Relaxed crystal structures

ZnMo2O5 (Immm), relaxed in r2SCAN:
{"group": "Immm", "cell": {"a": 2.746, "b": 5.572, "c": 10.168}, "sites": [["Zn", "2a", 0, 0, 0], ["Mo", "4j", 0.5, 0, 0.3175], ["O", "2d", 0.5, 0, 0.5], ["O", "8l", 0, 0.2846, 0.3519]]}

ZnMo2O5 (P3m1), relaxed in r2SCAN:
{"group": "P3m1", "cell": {"a": 5.746, "c": 24.587}, "sites": [["Mo", "3d", 0.1479, -0.1479, 0.05], ["O", "1a", 0, 0, 0.1065], ["O", "3d", 0.4895, -0.4895, 0.0972], ["O", "1b", "1/3", "2/3", 0.0123], ["O", "3d", 0.8273, -0.8273, 0.0026], ["Zn", "1c", "2/3", "1/3", 0.1317], ["Zn", "1b", "1/3", "2/3", 0.1584], ["Mo", "3d", 0.8546, -0.8546, 0.253], ["O", "1a", 0, 0, 0.3104], ["O", "3d", 0.5114, -0.5114, 0.2995], ["O", "1c", "2/3", "1/3", 0.2104], ["O", "3d", 0.1666, -0.1666, 0.2056], ["Zn", "1b", "1/3", "2/3", 0.3338], ["Zn", "1c", "2/3", "1/3", 0.3609], ["Mo", "3d", 0.1454, -0.1454, 0.4555], ["O", "1a", 0, 0, 0.5128], ["O", "3d", 0.4885, -0.4885, 0.5019], ["O", "1b", "1/3", "2/3", 0.4126], ["O", "3d", 0.8334, -0.8334, 0.408], ["Zn", "1c", "2/3", "1/3", 0.5362], ["Zn", "1b", "1/3", "2/3", 0.5633], ["Mo", "3d", 0.8546, -0.8546, 0.6579], ["O", "1a", 0, 0, 0.7151], ["O", "3d", 0.5114, -0.5114, 0.7044], ["O", "1c", "2/3", "1/3", 0.615], ["O", "3d", 0.1666, -0.1666, 0.6104], ["Zn", "1b", "1/3", "2/3", 0.7386], ["Zn", "1c", "2/3", "1/3", 0.7659], ["Mo", "3d", 0.1454, -0.1454, 0.86], ["O", "1a", 0, 0, 0.9168], ["O", "3d", 0.5026, -0.5026, 0.9034], ["O", "1b", "1/3", "2/3", 0.8179], ["O", "3d", 0.8353, -0.8353, 0.8118], ["Mo", "1c", "2/3", "1/3", 0.9502]]}

ZnMo2O5 (P-1), relaxed in r2SCAN:
{"group": "P-1", "cell": {"a": 4.979, "b": 7.768, "c": 6.095, "alpha": 111.94, "beta": 74.62, "gamma": 69.35}, "sites": [["Mo", "2i", 0.8511, 0.3953, -0.0065], ["Mo", "2i", 0.3542, 0.2155, 0.0114], ["O", "2i", 0.2272, 0.1002, 0.2101], ["O", "2i", 0.6176, 0.301, 0.1964], ["O", "2i", 0.7802, 0.9017, 0.2537], ["O", "2i", 0.9855, 0.5203, 0.2748], ["O", "2i", 0.4057, 0.6949, 0.2206], ["Zn", "2i", 0.7636, 0.1808, 0.3961]]}

ZnMo2O5 (Cc), relaxed in r2SCAN:
{"group": "Cc", "cell": {"a": 10.655, "b": 5.122, "c": 6.966, "beta": 111.02}, "sites": [["Mo", "4a", 0.005, 0.0566, 0.01], ["Mo", "4a", 0.1207, 0.4425, 0.2013], ["Zn", "4a", 0.8457, 0.5823, 0.7943], ["O", "4a", 0.9152, 0.3743, 0.0567], ["O", "4a", 0.0835, 0.3359, 0.4488], ["O", "4a", 0.0351, 0.8345, 0.2603], ["O", "4a", 0.3151, 0.4342, 0.8554], ["O", "4a", 0.7041, 0.3566, 0.6461]]}

ZnMo2O5 (Cm), relaxed in r2SCAN:
{"group": "Cm", "cell": {"a": 9.985, "b": 5.758, "c": 25.313, "beta": 97.06}, "sites": [["Zn", "2a", 0, 0, 0], ["Zn", "2a", 0.0535, 0, 0.1709], ["Zn", "2a", 0.1217, 0, 0.3944], ["Zn", "2a", 0.6052, 0, 0.8025], ["Zn", "2a", 0.6583, 0, 0.9733], ["Zn", "2a", 0.7284, 0, 0.1976], ["Zn", "2a", 0.7816, 0, 0.3689], ["Zn", "2a", 0.931, 0, 0.7756], ["Mo", "2a", 0.1511, 0, 0.881], ["Mo", "2a", 0.2742, 0, 0.2763], ["Mo", "2a", 0.3789, 0, 0.6833], ["Mo", "2a", 0.5032, 0, 0.0786], ["Mo", "2a", 0.525, 0, 0.5848], ["Mo", "2a", 0.6286, 0, 0.4739], ["Mo", "4b", 0.163, 0.2192, 0.6836], ["Mo", "4b", 0.2853, 0.218, 0.0786], ["Mo", "4b", 0.3689, 0.2181, 0.881], ["Mo", "4b", 0.4065, 0.2201, 0.4737], ["Mo", "4b", 0.4921, 0.218, 0.2762], ["O", "2a", 0.0813, 0, 0.7289], ["O", "2a", 0.0991, 0, 0.3176], ["O", "2a", 0.206, 0, 0.1249], ["O", "2a", 0.217, 0, 0.6275], ["O", "2a", 0.2787, 0, 0.8249], ["O", "2a", 0.3405, 0, 0.0225], ["O", "2a", 0.3452, 0, 0.5254], ["O", "2a", 0.4019, 0, 0.2202], ["O", "2a", 0.4632, 0, 0.4176], ["O", "2a", 0.4772, 0, 0.9273], ["O", "2a", 0.5807, 0, 0.7255], ["O", "2a", 0.6006, 0, 0.3226], ["O", "2a", 0.6981, 0, 0.6373], ["O", "2a", 0.7042, 0, 0.1204], ["O", "2a", 0.7938, 0, 0.8356], ["O", "2a", 0.8245, 0, 0.5102], ["O", "2a", 0.8322, 0, 0.0332], ["O", "2a", 0.9169, 0, 0.2308], ["O", "2a", 0.9578, 0, 0.429], ["O", "2a", 0.9761, 0, 0.9228], ["O", "4b", 0.0264, 0.2325, 0.8356], ["O", "4b", 0.0723, 0.2694, 0.5255], ["O", "4b", 0.0996, 0.2673, 0.0332], ["O", "4b", 0.1495, 0.2327, 0.2308], ["O", "4b", 0.2205, 0.2628, 0.4289], ["O", "4b", 0.2276, 0.2498, 0.9273], ["O", "4b", 0.3326, 0.2508, 0.7296], ["O", "4b", 0.3506, 0.2501, 0.3226], ["O", "4b", 0.4556, 0.2498, 0.1249], ["O", "4b", 0.4781, 0.228, 0.6368]]}

ZnMo2O5 (P3m1), relaxed in r2SCAN+U:
{"group": "P3m1", "cell": {"a": 5.759, "c": 24.58}, "sites": [["Mo", "3d", 0.1486, -0.1486, 0.05], ["O", "1a", 0, 0, 0.1067], ["O", "3d", 0.489, -0.489, 0.0974], ["O", "1b", "1/3", "2/3", 0.0121], ["O", "3d", 0.8268, -0.8268, 0.0034], ["Zn", "1c", "2/3", "1/3", 0.1315], ["Zn", "1b", "1/3", "2/3", 0.1586], ["Mo", "3d", 0.8545, -0.8545, 0.2529], ["O", "1a", 0, 0, 0.3105], ["O", "3d", 0.5116, -0.5116, 0.2993], ["O", "1c", "2/3", "1/3", 0.2103], ["O", "3d", 0.1669, -0.1669, 0.2057], ["Zn", "1b", "1/3", "2/3", 0.3333], ["Zn", "1c", "2/3", "1/3", 0.3607], ["Mo", "3d", 0.1455, -0.1455, 0.455], ["O", "1a", 0, 0, 0.5126], ["O", "3d", 0.4883, -0.4883, 0.5014], ["O", "1b", "1/3", "2/3", 0.4122], ["O", "3d", 0.8331, -0.8331, 0.4078], ["Zn", "1c", "2/3", "1/3", 0.5354], ["Zn", "1b", "1/3", "2/3", 0.5628], ["Mo", "3d", 0.8545, -0.8545, 0.657], ["O", "1a", 0, 0, 0.7145], ["O", "3d", 0.5116, -0.5116, 0.7035], ["O", "1c", "2/3", "1/3", 0.6142], ["O", "3d", 0.167, -0.167, 0.6099], ["Zn", "1b", "1/3", "2/3", 0.7374], ["Zn", "1c", "2/3", "1/3", 0.765], ["Mo", "3d", 0.1455, -0.1455, 0.8589], ["O", "1a", 0, 0, 0.9161], ["O", "3d", 0.502, -0.502, 0.9018], ["O", "1b", "1/3", "2/3", 0.8168], ["O", "3d", 0.8354, -0.8354, 0.8108], ["Mo", "1c", "2/3", "1/3", 0.9491]]}

ZnMo2O5 (P21/c), relaxed in r2SCAN:
{"group": "P2_1/c", "cell": {"a": 25.505, "b": 5.011, "c": 5.585, "beta": 91.91}, "sites": [["Zn", "4e", 0.0381, 0.0414, 0.1864], ["Zn", "4e", 0.0948, 0.5334, 0.1871], ["Mo", "4e", 0.1797, 0.0152, 0.3345], ["Mo", "4e", 0.2643, 0.5105, 0.6374], ["Mo", "4e", 0.3644, 0.0085, 0.8398], ["Mo", "4e", 0.4498, 0.5077, 0.1482], ["O", "4e", 0.0332, 0.1085, 0.8331], ["O", "4e", 0.1005, 0.6216, 0.8331], ["O", "4e", 0.153, 0.2036, 0.628], ["O", "4e", 0.1977, 0.7108, 0.5497], ["O", "4e", 0.2441, 0.2091, 0.419], ["O", "4e", 0.2925, 0.6901, 0.3343], ["O", "4e", 0.3356, 0.1904, 0.1427], ["O", "4e", 0.3854, 0.7118, 0.0597], ["O", "4e", 0.4288, 0.2125, 0.9287], ["O", "4e", 0.4787, 0.6925, 0.847]]}
